Relaxed crystal structures

TaCo (R-3m), relaxed in r2SCAN:
{"group": "R-3m", "cell": {"a": 4.904, "c": 52.332}, "sites": [["Ta", "3a", 0, 0, 0], ["Ta", "6c", 0, 0, 0.0836], ["Ta", "6c", 0, 0, 0.1721], ["Ta", "6c", 0, 0, 0.2244], ["Ta", "6c", 0, 0, 0.2741], ["Ta", "6c", 0, 0, 0.3268], ["Ta", "6c", 0, 0, 0.4179], ["Co", "3b", 0, 0, 0.5], ["Co", "18h", 0.1625, 0.8375, 0.6272], ["Co", "18h", 0.1663, 0.8337, 0.5374]]}

Ta3Co2Au2 (I4/mmm), relaxed in r2SCAN:
{"group": "I4/mmm", "cell": {"a": 2.985, "c": 24.766}, "sites": [["Ta", "2a", 0, 0, 0], ["Ta", "4e", 0, 0, 0.1291], ["Co", "4e", 0, 0, 0.4374], ["Au", "4e", 0, 0, 0.292]]}

Ta3Co2Pd2 (I4/mmm), relaxed in r2SCAN:
{"group": "I4/mmm", "cell": {"a": 3.191, "c": 20.786}, "sites": [["Ta", "2a", 0, 0, 0], ["Ta", "4e", 0, 0, 0.142], ["Co", "4e", 0, 0, 0.4286], ["Pd", "4e", 0, 0, 0.2898]]}

Ta3Co2Pd2 (I4/mmm), no spin, relaxed in r2SCAN:
{"group": "I4/mmm", "cell": {"a": 2.783, "c": 26.416}, "sites": [["Ta", "2a", 0, 0, 0], ["Ta", "4e", 0, 0, 0.1349], ["Co", "4e", 0, 0, 0.4311], ["Pd", "4e", 0, 0, 0.2892]]}

Ta3Co2Sb2 (I4/mmm), relaxed in r2SCAN:
{"group": "I4/mmm", "cell": {"a": 3.031, "c": 29.181}, "sites": [["Ta", "2a", 0, 0, 0], ["Ta", "4e", 0, 0, 0.1077], ["Co", "4e", 0, 0, 0.4489], ["Sb", "4e", 0, 0, 0.3179]]}

Ta3Co2Ga2 (I4/mmm), relaxed in r2SCAN:
{"group": "I4/mmm", "cell": {"a": 3.059, "c": 22.634}, "sites": [["Ta", "2a", 0, 0, 0], ["Ta", "4e", 0, 0, 0.1377], ["Co", "4e", 0, 0, 0.4343], ["Ga", "4e", 0, 0, 0.286]]}

Ta3Co2Hg2 (I4/mmm), relaxed in r2SCAN:
{"group": "I4/mmm", "cell": {"a": 2.989, "c": 26.311}, "sites": [["Ta", "2a", 0, 0, 0], ["Ta", "4e", 0, 0, 0.1203], ["Co", "4e", 0, 0, 0.4407], ["Hg", "4e", 0, 0, 0.2958]]}

Ta3Co2PtAu (Cmmm), relaxed in r2SCAN:
{"group": "Cmmm", "cell": {"a": 4.58, "b": 20.838, "c": 4.576}, "sites": [["Ta", "2b", 0.5, 0, 0], ["Ta", "2d", 0, 0, 0.5], ["Ta", "4j", 0, 0.1389, 0.5], ["Ta", "4i", 0, 0.36, 0], ["Co", "4i", 0, 0.0692, 0], ["Co", "4j", 0, 0.4292, 0.5], ["Pt", "4i", 0, 0.2057, 0], ["Au", "4j", 0, 0.2875, 0.5]]}

Ta2WCo2Au2 (I4/mmm), relaxed in r2SCAN:
{"group": "I4/mmm", "cell": {"a": 2.829, "c": 26.866}, "sites": [["W", "2a", 0, 0, 0], ["Ta", "4e", 0, 0, 0.1293], ["Co", "4e", 0, 0, 0.437], ["Au", "4e", 0, 0, 0.2924]]}

Ta4Co3Au2 (I4/mmm), relaxed in r2SCAN:
{"group": "I4/mmm", "cell": {"a": 3.016, "c": 30.663}, "sites": [["Co", "2a", 0, 0, 0], ["Ta", "4e", 0, 0, 0.449], ["Co", "4e", 0, 0, 0.101], ["Ta", "4e", 0, 0, 0.3463], ["Au", "4e", 0, 0, 0.2167]]}

Ta2CoAu (P4/nmm), relaxed in r2SCAN:
{"group": "P4/nmm", "origin": 2, "cell": {"a": 2.989, "c": 14.408}, "sites": [["Ta", "2c", 0.25, 0.25, 0.0697], ["Ta", "2c", 0.25, 0.25, 0.2925], ["Co", "2c", 0.25, 0.25, 0.8219], ["Au", "2c", 0.25, 0.25, 0.5721]]}

Ta4Co3Au2 (I4/mmm), relaxed in r2SCAN:
{"group": "I4/mmm", "cell": {"a": 2.892, "c": 33.003}, "sites": [["Co", "2a", 0, 0, 0], ["Ta", "4e", 0, 0, 0.4491], ["Au", "4e", 0, 0, 0.1151], ["Ta", "4e", 0, 0, 0.3203], ["Co", "4e", 0, 0, 0.23]]}

Ta4Co3Au2 (I4/mcm), relaxed in r2SCAN:
{"group": "I4/mcm", "cell": {"a": 6.116, "c": 14.717}, "sites": [["Ta", "16l", 0.1666, 0.6666, 0.3332], ["Co", "4a", 0, 0, 0.25], ["Co", "8f", 0, 0, 0.0844], ["Au", "8h", 0.1597, 0.6597, 0]]}
